Relaxed structures from a DFT study of interstitial Cl in amorphous InGaZnO4 of low density (4.75 g/cm³)

They can include metastable forms and reference structures, such as a clean host or a free molecule. Learned potentials proposed many of the starting structures, and made any amorphous part.

A periodic cell (1 Cl, 24 Ga, 24 In, 96 O and 24 Zn atoms, charge -1), relaxed in r2SCAN:
169
Lattice="13.9776 0 0 0 13.9776 0 0 0 13.9776" pbc="T T T"
In 5.908 4.068 0.021
O 2.147 1.356 0.165
In 0.544 4.404 0.203
O 13.278 10.294 0.223
O 13.248 0.334 0.337
Zn 3.971 0.569 0.327
O 12.812 3.03 0.285
O 10.512 12.667 0.267
O 2.345 5.702 0.517
O 10.727 5.269 0.745
O 10.172 9.668 0.714
O 8.779 7.411 0.931
Ga 10.616 7.845 0.892
Ga 8.915 5.577 0.954
O 7.506 11.528 1.12
In 11.601 11.053 1.169
In 5.234 7.46 1.367
O 6.254 9.206 1.477
In 8.304 9.488 1.482
Ga 12.901 1.678 1.61
Zn 10.826 3.544 1.565
In 0.79 12.052 1.623
O 3.342 8.287 1.688
Ga 2.014 6.98 1.768
O 0.289 7.637 1.842
O 4.181 11.392 1.9
O 4.632 0.684 2.046
Ga 5.955 11.001 2.023
O 5.778 3.607 2.054
Zn 1.889 1.296 2.207
O 0.233 4.736 2.217
O 1.334 10.198 2.319
O 12.84 12.437 2.284
O 2.871 2.963 2.515
O 11.306 7.317 2.508
Ga 3.114 9.969 2.525
O 2.015 13.415 2.477
O 8.627 4.826 2.632
O 11.544 2.269 2.756
Ga 4.63 2.375 2.844
O 0.192 1.861 2.852
Zn 3.801 13.123 3.033
In 13.033 6.271 3.095
O 5.533 6.389 3.116
O 12.007 10.023 3.08
Ga 1.71 4.167 3.265
Zn 6.789 4.73 3.283
O 2.334 6.039 3.335
Zn 13.975 9.26 3.458
O 8.944 9.655 3.46
O 6.18 10.915 3.873
Ga 12.567 11.624 3.916
Ga 3.994 5.986 4.145
In 10.817 8.61 4.102
O 11.997 4.862 4.306
In 9.909 5.105 4.276
O 3.479 9.799 4.289
In 13.004 2.659 4.485
O 5.125 2.122 4.563
O 13.207 7.767 4.62
Ga 7.667 10.193 4.65
O 11.164 12.463 4.685
O 0.799 3.79 4.797
O 0.005 10.894 4.752
O 9.627 7.029 4.85
O 4.131 13.012 4.891
O 3.587 4.41 4.952
Zn 6.244 7.123 5.138
O 6.617 5.155 5.218
In 4.625 11.103 5.414
O 9.087 3.679 5.519
O 4.364 7.101 5.516
Zn 3.117 8.472 5.635
Zn 11.767 13.89 5.644
Zn 4.921 0.565 5.688
Zn 5.221 3.675 5.661
O 7.168 8.703 5.671
O 8.236 11.585 5.726
O 13.237 0.983 5.793
Zn 10.127 11.391 5.854
O 10.434 9.475 6.02
Zn 1.995 4.578 6.051
O 6.8 0.437 6.211
O 11.861 3.134 6.388
Zn 12.336 4.948 6.363
In 8.921 8.009 6.55
Zn 0.323 10.448 6.5
Zn 10.006 2.416 6.576
O 1.472 8.575 6.596
In 13.593 7.485 6.742
Ga 7.291 12.746 6.774
In 7.744 4.462 6.927
O 0.285 5.452 6.975
O 10.657 0.663 7.139
O 3.954 9.697 7.067
O 5.796 11.724 7.103
O 11.685 6.438 7.354
O 5.958 3.455 7.501
O 8.592 6.188 7.57
O 13.06 9.315 7.596
O 4.495 1.251 7.653
O 10.653 11.816 7.682
In 12.631 1.678 7.795
O 2.699 4.415 7.854
O 1.463 11.081 7.896
In 6.831 1.436 8.05
Ga 2.403 9.441 8.098
O 8.601 2.751 8.163
Zn 3.996 3.112 8.172
In 11.128 9.834 8.223
Ga 9.909 13.365 8.332
O 8.089 13.47 8.294
O 0.45 2.621 8.428
Ga 0.965 4.394 8.432
Zn 4.817 10.906 8.405
Ga 10.217 6.527 8.544
O 9.727 8.34 8.497
O 13.419 0.079 8.993
O 11.489 2.79 9.298
Ga 4.156 0.699 9.399
O 1.447 8.613 9.445
O 2.703 13.555 9.385
Zn 13.862 9.765 9.489
Ga 2.13 11.83 9.47
In 1.164 1.079 9.648
Ga 9.697 3.213 9.602
O 10.091 5.042 9.632
O 3.511 10.609 9.65
O 5.928 0.8 9.93
O 0.193 5.086 9.905
O 12.159 10.563 9.883
O 3.163 2.191 9.976
In 12.168 4.671 10.039
O 10.525 13.511 10.028
In 12.462 12.604 10.125
Cl 12.005 7.246 10.389
O 0.652 11.55 10.489
O 8.993 2.493 11.164
Zn 2.025 8.139 11.168
Zn 9.629 0.533 11.397
Zn 1.02 5.527 11.553
O 2.755 6.473 11.64
O 1.151 1.013 11.686
In 6.389 0.77 11.969
O 11.676 4.226 11.985
In 2.87 2.339 12.165
O 12.698 12.471 12.19
O 11.363 1.004 12.251
O 0.984 9.076 12.437
O 8.136 13.72 12.437
O 4.391 0.704 12.492
O 1.469 3.854 12.45
In 0.28 11.058 12.483
O 4.211 3.871 12.809
Ga 11.552 2.684 12.917
Ga 8.563 3.099 12.914
O 6.884 2.39 13.125
Ga 3.502 5.575 13.055
Zn 11.824 5.784 13.086
O 13.827 6.094 13.094
Ga 0.908 0.25 13.306
Ga 11.819 13.577 13.323
O 11.693 7.659 13.458
O 7.929 4.735 13.628
O 1.352 12.464 13.614
O 5.156 6.127 13.828
In 13.675 8.184 13.804
O 9.987 2.651 13.956
Zn 8.579 12.669 13.974

A periodic cell (1 Cl, 24 Ga, 24 In, 96 O and 24 Zn atoms, charge -1), relaxed in HSE06:
169
Lattice="13.9776 0 0 0 13.9776 0 0 0 13.9776" pbc="T T T"
In 5.905 4.066 0.009
O 2.155 1.329 0.173
In 0.529 4.43 0.197
O 13.232 10.248 0.174
O 13.244 0.355 0.345
Zn 3.97 0.54 0.329
O 12.803 3.042 0.278
O 10.521 12.641 0.266
O 2.333 5.722 0.494
O 10.716 5.26 0.75
O 10.162 9.657 0.729
Ga 8.912 5.573 0.95
O 8.78 7.404 0.925
Ga 10.613 7.837 0.883
O 7.487 11.508 1.104
In 11.609 11.026 1.155
In 5.217 7.452 1.36
O 6.242 9.189 1.437
In 8.284 9.476 1.445
Ga 12.902 1.709 1.607
Zn 10.777 3.523 1.578
O 3.341 8.28 1.725
In 0.815 12.077 1.672
Ga 2.006 6.975 1.765
O 0.284 7.622 1.808
O 4.175 11.381 1.903
O 4.644 0.685 2.044
O 5.791 3.596 2.034
Ga 5.944 10.974 2.011
Zn 1.895 1.306 2.216
O 0.236 4.753 2.206
O 1.324 10.203 2.309
O 12.85 12.397 2.268
O 2.884 2.966 2.537
O 11.31 7.333 2.507
Ga 3.1 9.97 2.536
O 2.026 13.429 2.523
O 8.649 4.817 2.632
O 0.195 1.883 2.844
O 11.553 2.271 2.765
Ga 4.646 2.375 2.838
Zn 3.823 13.129 3.043
In 13.03 6.28 3.094
O 5.532 6.369 3.088
O 11.985 10.019 3.086
Ga 1.7 4.165 3.255
Zn 6.8 4.729 3.271
O 2.351 6.018 3.314
O 8.889 9.646 3.427
Zn 13.966 9.261 3.465
O 6.148 10.873 3.862
Ga 12.555 11.615 3.909
In 10.733 8.635 4.05
Ga 4.003 5.984 4.13
O 11.982 4.88 4.293
In 9.907 5.12 4.287
O 3.429 9.854 4.31
In 13.026 2.637 4.496
O 5.139 2.141 4.558
O 13.302 7.732 4.608
Ga 7.645 10.192 4.647
O 11.174 12.467 4.685
O 0.8 3.791 4.791
O 9.609 7.038 4.836
O 13.97 10.899 4.751
O 4.147 13.021 4.905
O 3.604 4.436 4.982
O 6.634 5.163 5.217
Zn 6.25 7.125 5.155
In 4.621 11.118 5.418
O 9.106 3.714 5.549
O 4.366 7.135 5.466
Zn 3.118 8.494 5.636
Zn 4.918 0.592 5.695
Zn 5.239 3.688 5.664
O 7.189 8.703 5.681
O 8.217 11.617 5.672
Zn 11.747 13.892 5.667
O 13.237 0.97 5.799
Zn 10.102 11.396 5.832
O 10.418 9.479 5.975
Zn 1.999 4.58 6.053
O 6.79 0.446 6.234
Zn 12.348 4.948 6.339
O 11.888 3.125 6.378
In 8.94 8.013 6.547
Zn 0.347 10.434 6.492
Zn 10.025 2.437 6.6
O 1.479 8.574 6.619
In 13.598 7.482 6.726
Ga 7.289 12.751 6.768
In 7.751 4.482 6.939
O 0.288 5.453 6.979
O 3.95 9.704 7.08
O 5.813 11.702 7.09
O 10.665 0.665 7.16
O 11.689 6.441 7.33
O 5.974 3.476 7.512
O 8.601 6.205 7.574
O 13.056 9.304 7.575
O 4.498 1.283 7.67
O 10.609 11.802 7.664
In 12.649 1.674 7.795
O 2.683 4.412 7.869
O 1.438 11.059 7.949
In 6.827 1.448 8.054
Ga 2.413 9.435 8.112
O 8.594 2.755 8.166
Zn 4.009 3.144 8.216
In 11.144 9.851 8.208
Ga 9.908 13.355 8.338
O 8.092 13.469 8.282
O 0.458 2.606 8.442
Ga 0.95 4.387 8.431
Zn 4.862 10.868 8.412
Ga 10.241 6.54 8.541
O 9.756 8.358 8.473
O 13.417 0.089 9.024
O 11.482 2.797 9.272
Ga 4.154 0.71 9.401
Zn 13.906 9.823 9.445
O 2.704 13.563 9.38
O 1.474 8.625 9.467
Ga 2.158 11.829 9.499
Ga 9.693 3.215 9.598
O 10.09 5.037 9.61
In 1.167 1.074 9.666
O 3.548 10.632 9.666
O 12.189 10.602 9.838
O 5.929 0.802 9.929
O 0.166 5.059 9.905
O 3.168 2.189 10.003
O 10.523 13.492 10.034
In 12.15 4.655 10.052
In 12.465 12.621 10.155
Cl 11.958 7.223 10.375
O 0.693 11.552 10.535
O 9.005 2.495 11.161
Zn 2.054 8.155 11.19
Zn 9.623 0.521 11.402
Zn 1.03 5.495 11.54
O 2.754 6.458 11.63
O 1.165 1.004 11.699
In 6.384 0.766 11.963
O 11.644 4.206 11.98
In 2.872 2.33 12.183
O 12.726 12.486 12.204
O 11.342 0.992 12.284
O 8.115 13.714 12.437
O 4.402 0.697 12.498
O 1.475 3.84 12.477
O 1.015 9.073 12.475
In 0.296 11.049 12.511
O 4.208 3.865 12.816
Ga 11.532 2.678 12.929
Ga 8.553 3.107 12.898
Ga 3.499 5.569 13.047
O 6.874 2.405 13.084
Zn 11.802 5.768 13.084
O 13.808 6.08 13.066
Ga 0.901 0.244 13.317
Ga 11.826 13.568 13.342
O 11.686 7.644 13.453
O 7.919 4.733 13.629
O 1.33 12.46 13.656
O 5.146 6.124 13.827
In 13.667 8.164 13.781
O 9.961 2.652 13.955
Zn 8.58 12.658 13.973

A periodic cell (24 Ga, 24 In, 96 O and 24 Zn atoms), relaxed in r2SCAN:
168
Lattice="13.9776 0 0 0 13.9776 0 0 0 13.9776" pbc="T T T"
O 9.957 2.634 0.011
In 5.878 4.084 0.02
O 2.113 1.398 0.181
In 0.545 4.386 0.191
O 13.225 10.246 0.182
Zn 3.944 0.606 0.329
O 12.793 3.031 0.334
O 10.496 12.661 0.275
O 13.222 0.347 0.351
O 2.322 5.716 0.479
O 10.716 5.236 0.731
O 10.172 9.656 0.673
Ga 10.608 7.836 0.811
O 8.773 7.406 0.916
Ga 8.909 5.578 0.959
O 7.525 11.538 1.131
In 11.591 11.046 1.155
In 5.25 7.478 1.372
O 6.269 9.218 1.471
In 8.319 9.493 1.479
Ga 12.881 1.67 1.646
Zn 10.776 3.525 1.604
Ga 2.013 6.994 1.742
O 3.351 8.295 1.684
In 0.811 12.092 1.658
O 0.284 7.644 1.809
O 4.206 11.414 1.899
O 4.643 0.722 2.032
Ga 5.976 11.008 2.03
O 5.769 3.643 2.056
Zn 1.883 1.331 2.234
O 0.245 4.737 2.208
O 1.345 10.206 2.258
O 12.841 12.431 2.262
O 11.312 7.333 2.441
O 2.868 2.989 2.535
Ga 3.125 9.99 2.501
O 2.046 13.451 2.483
O 8.649 4.821 2.642
O 11.525 2.269 2.798
Ga 4.634 2.402 2.842
O 0.171 1.834 2.89
Zn 3.839 13.152 3.017
In 13.024 6.277 3.05
O 5.551 6.409 3.122
O 12 10.027 3.068
Ga 1.715 4.2 3.28
Zn 6.8 4.746 3.282
O 2.35 6.059 3.315
Zn 0 9.267 3.386
O 8.954 9.64 3.463
O 6.201 10.886 3.881
Ga 12.57 11.623 3.896
Ga 4.001 6.023 4.145
In 10.822 8.603 4.078
O 12.021 4.862 4.305
In 9.926 5.092 4.29
O 3.471 9.86 4.272
In 12.998 2.692 4.492
O 5.129 2.164 4.564
O 13.207 7.784 4.566
Ga 7.694 10.189 4.673
O 0.04 10.911 4.692
O 11.183 12.469 4.678
O 0.798 3.807 4.811
O 9.695 7.015 4.89
O 4.163 13.056 4.876
O 3.583 4.462 4.986
Zn 6.27 7.152 5.141
O 6.633 5.179 5.221
In 4.647 11.146 5.394
O 9.093 3.67 5.522
O 4.389 7.145 5.506
Zn 3.153 8.524 5.61
Zn 11.773 13.911 5.612
Zn 4.937 0.606 5.688
Zn 5.218 3.708 5.662
O 7.237 8.693 5.715
O 8.246 11.618 5.713
O 13.234 1.022 5.815
Zn 10.132 11.409 5.846
O 10.435 9.486 6.027
Zn 1.995 4.609 6.069
O 6.814 0.495 6.222
Zn 12.427 4.98 6.337
Zn 0.378 10.5 6.443
O 11.871 3.187 6.473
Zn 10.008 2.431 6.604
In 8.989 7.995 6.597
O 1.507 8.643 6.561
In 13.639 7.56 6.67
Ga 7.312 12.795 6.761
In 7.738 4.462 6.913
O 0.357 5.538 6.946
O 10.645 0.661 7.106
O 3.975 9.761 7.05
O 5.815 11.777 7.085
O 11.806 6.489 7.326
O 5.94 3.498 7.514
O 13.096 9.369 7.546
O 8.676 6.137 7.59
O 4.489 1.296 7.655
O 10.649 11.828 7.676
In 12.596 1.648 7.792
O 2.63 4.388 7.903
O 1.42 11.102 7.932
In 6.826 1.468 8.072
Ga 2.438 9.493 8.083
O 8.589 2.826 8.197
Zn 4.008 3.158 8.184
In 11.172 9.858 8.193
Ga 9.913 13.376 8.335
O 8.095 13.51 8.298
Ga 10.335 6.409 8.447
Zn 4.837 10.978 8.393
Ga 0.934 4.616 8.502
O 9.918 8.237 8.55
O 0.136 2.914 8.828
O 13.464 0.116 8.982
Ga 4.131 0.744 9.395
O 11.355 2.485 9.373
O 1.478 8.647 9.411
Zn 13.951 9.902 9.398
O 2.666 13.626 9.359
Ga 2.138 11.896 9.474
Ga 9.69 3.253 9.641
O 10.467 5.001 9.604
O 3.521 10.68 9.627
In 1.139 1.169 9.693
O 5.899 0.847 9.94
O 0.054 5.437 9.892
O 12.208 10.576 9.858
O 3.105 2.228 9.972
In 12.441 4.117 10.039
O 10.534 13.493 10.033
In 12.482 12.628 10.138
O 0.672 11.61 10.512
Zn 2.027 8.172 11.137
O 8.97 2.544 11.192
Zn 9.628 0.552 11.379
Zn 0.999 5.582 11.566
O 2.744 6.496 11.62
O 1.123 1.02 11.714
In 6.361 0.778 11.98
O 11.76 4.14 11.972
In 2.833 2.369 12.181
O 12.694 12.474 12.199
O 11.344 0.993 12.267
O 1.352 3.84 12.364
O 0.937 9.063 12.395
O 8.126 13.753 12.431
O 4.354 0.738 12.489
In 0.273 11.057 12.494
O 4.16 3.905 12.816
Ga 8.53 3.091 12.949
Ga 11.534 2.649 12.981
Ga 3.513 5.636 13.042
O 6.844 2.397 13.145
Zn 11.819 5.7 13.098
O 13.795 6.087 13.104
Ga 0.885 0.262 13.335
O 11.636 7.605 13.33
Ga 11.804 13.565 13.336
O 7.91 4.734 13.646
O 1.328 12.475 13.634
O 5.157 6.154 13.822
In 13.626 8.169 13.768
Zn 8.566 12.687 13.966
